Relaxed structures: Cmc21 Bi2GeO5(100) on P2/c GdTaO4(001)

1 cell of Bi2GeO5(100) on 1 of GdTaO4(001), with [001] along [100]; the film is strained by −0.4% and −4.0% in the plane and +1.7% along its normal. The learned potential PET-MAD placed the film on the substrate, for up to three pairs of terminations. DFT then relaxed up to 6 Å on each side of the interface, with the rest of the substrate held and the rest of the film rigid, and the same atoms of each slab alone.

The interface (12 Bi, 7 Gd, 6 Ge, 58 O and 7 Ta atoms), relaxed in r2SCAN+rVV10:
90
Lattice="5.141 0 0 0 5.4617 0 0 0 56" pbc="T T F"
O 0.25 2.74 7.172
O 3.376 5.14 7.355
Ta 4.482 3.945 8.219
Gd 1.882 1.294 8.272
O 0.667 5.08 8.968
O 3.162 2.975 9.309
O 0.49 2.45 9.775
O 3.096 0.409 10.039
Ta 4.282 1.624 10.863
Gd 1.693 4.163 10.854
O 0.291 0.396 11.662
O 2.929 2.407 12.078
O 0.17 3.023 12.282
O 2.782 5.005 12.704
Gd 1.393 1.283 13.487
Ta 3.963 3.785 13.487
O 0.004 5.005 14.269
O 2.629 3.068 14.764
O 4.988 2.394 14.854
O 2.472 0.457 15.349
Ta 3.654 1.676 16.132
Gd 1.083 4.179 16.132
O 4.835 0.457 16.914
O 2.32 2.394 17.409
O 4.678 3.068 17.499
O 2.163 5.005 17.994
Gd 0.774 1.283 18.776
Ta 3.344 3.785 18.776
O 4.526 5.005 19.559
O 2.014 3.054 20.034
O 4.376 2.389 20.166
O 1.882 0.441 20.607
Ta 3.044 1.645 21.419
Gd 0.484 4.173 21.423
O 4.219 0.426 22.231
O 1.704 2.42 22.63
O 4.091 3.044 22.831
O 1.64 5.097 23.225
Gd 0.18 1.29 24.043
Ta 2.717 3.787 24.059
O 1.192 3.258 25.041
O 3.718 5.04 25.043
O 3.65 2.284 25.441
O 0.842 1.032 26.299
Bi 2.888 0.794 26.817
Bi 0.19 3.086 26.942
O 2.237 2.948 27.942
O 4.559 1.663 28.608
O 4.265 4.359 29.349
O 1.69 5.338 29.29
Ge 2.589 3.773 29.441
Ge 0.02 0.417 29.622
O 2.332 3.068 31.001
O 5.064 0.843 31.301
Bi 2.602 0.758 32.188
Bi 0.033 3.239 32.186
O 1.253 1.966 33.485
O 3.823 2.033 33.486
O 1.252 4.697 33.511
O 3.823 4.761 33.511
Bi 0.032 0.511 34.809
Bi 2.602 3.486 34.81
O 2.281 0.242 35.934
O 4.851 3.759 35.939
Ge 2.564 0.965 37.483
O 4.286 1.453 37.484
O 1.715 2.544 37.486
Ge 5.136 3.033 37.486
O 2.282 0.237 39.029
O 4.852 3.758 39.033
Bi 0.033 0.508 40.157
Bi 2.602 3.489 40.159
O 1.252 1.966 41.482
O 3.823 2.03 41.482
O 1.253 4.697 41.456
O 3.823 4.764 41.457
Bi 2.602 0.755 42.781
Bi 0.032 3.242 42.781
O 5.013 0.794 43.774
O 2.442 3.213 43.771
Ge 2.547 3.664 45.45
Ge 5.118 0.341 45.452
O 4.184 4.292 45.784
O 1.613 5.175 45.786
O 4.5 1.571 46.497
O 1.931 2.435 46.497
Bi 0.19 3.067 48.047
Bi 2.762 0.94 48.051
O 0.862 1.294 48.858
O 3.433 2.716 48.855

The strained slab of Cmc21 Bi2GeO5(100) alone (12 Bi, 6 Ge and 30 O atoms), relaxed in r2SCAN+rVV10:
48
Lattice="5.141 0 0 0 5.4617 0 0 0 35.84" pbc="T T F"
O 0.877 1.254 6.579
O 3.448 2.703 6.58
Bi 2.797 0.909 7.351
Bi 0.228 3.047 7.351
O 4.516 1.554 8.925
O 1.946 2.401 8.924
O 4.21 4.276 9.622
O 1.641 5.143 9.621
Ge 0.01 0.323 9.96
Ge 2.58 3.633 9.96
O 5.065 0.763 11.641
O 2.493 3.192 11.64
Bi 2.627 0.735 12.623
Bi 0.057 3.217 12.621
O 1.277 1.943 13.92
O 3.847 2.011 13.921
O 1.277 4.675 13.946
O 3.847 4.738 13.946
Bi 0.056 0.488 15.245
Bi 2.627 3.464 15.245
O 2.306 0.219 16.37
O 4.875 3.737 16.374
Ge 2.589 0.942 17.918
O 4.31 1.43 17.919
O 1.739 2.522 17.922
Ge 0.019 3.01 17.921
O 2.306 0.214 19.464
O 4.877 3.735 19.469
Bi 0.057 0.486 20.592
Bi 2.627 3.466 20.594
O 1.277 1.944 21.917
O 3.847 2.007 21.917
O 1.277 4.674 21.892
O 3.847 4.742 21.893
Bi 2.627 0.733 23.217
Bi 0.056 3.219 23.216
O 5.037 0.772 24.21
O 2.466 3.191 24.206
Ge 0.001 0.318 25.887
Ge 2.572 3.641 25.885
O 4.208 4.269 26.219
O 1.637 5.152 26.221
O 4.525 1.548 26.932
O 1.956 2.412 26.932
Bi 2.786 0.917 28.487
Bi 0.215 3.044 28.483
O 0.886 1.271 29.294
O 3.457 2.693 29.291
